Relaxed crystal structures

SnP2S6 (R3), relaxed in HSE06+D3:
{"group": "R3", "cell": {"a": 5.934, "c": 19.021}, "sites": [["Sn", "3a", 0, 0, 0], ["P", "3a", 0, 0, 0.2747], ["P", "3a", 0, 0, 0.3901], ["S", "9b", -0.0051, 0.3354, 0.752], ["S", "9b", 0.0084, 0.6727, 0.9135]]}

SnP2S6 (P312), relaxed in HSE06+D3:
{"group": "P312", "cell": {"a": 5.925, "c": 6.442}, "sites": [["Sn", "1a", 0, 0, 0], ["P", "2h", "1/3", "2/3", 0.1702], ["S", "6l", 0.331, -0.0065, 0.2534]]}

SnP2SeS5 (P1), relaxed in HSE06+D3:
{"group": "P1", "cell": {"a": 7.265, "b": 7.275, "c": 7.218, "alpha": 48.55, "beta": 48.93, "gamma": 48.93}, "sites": [["Sn", "1a", 0, 0, 0], ["P", "1a", 0.2773, 0.2783, 0.2718], ["P", "1a", 0.3826, 0.3968, 0.3932], ["Se", "1a", 0.7571, 0.0805, 0.4334], ["S", "1a", 0.4153, 0.7468, 0.0931], ["S", "1a", 0.0879, 0.4169, 0.749], ["S", "1a", 0.9312, 0.5773, 0.2311], ["S", "1a", 0.2424, 0.9282, 0.5758], ["S", "1a", 0.5782, 0.2426, 0.9228]]}

SnP2S6 (C2), relaxed in HSE06+D3:
{"group": "C2", "cell": {"a": 5.931, "b": 10.293, "c": 6.671, "beta": 106.76}, "sites": [["Sn", "2a", 0, 0, 0], ["P", "4c", 0.0558, 0.3325, 0.1719], ["S", "4c", 0.7502, -0.0052, 0.2558], ["S", "4c", 0.2418, 0.1676, 0.2582], ["S", "4c", 0.2542, 0.8346, 0.2541]]}

SeS2 (C2), relaxed in HSE06+D3:
{"group": "C2", "cell": {"a": 7.631, "b": 4.246, "c": 4.545, "beta": 90.7}, "sites": [["Se", "2a", 0, 0.222, 0], ["S", "4c", 0.0964, 0.8942, 0.3452]]}
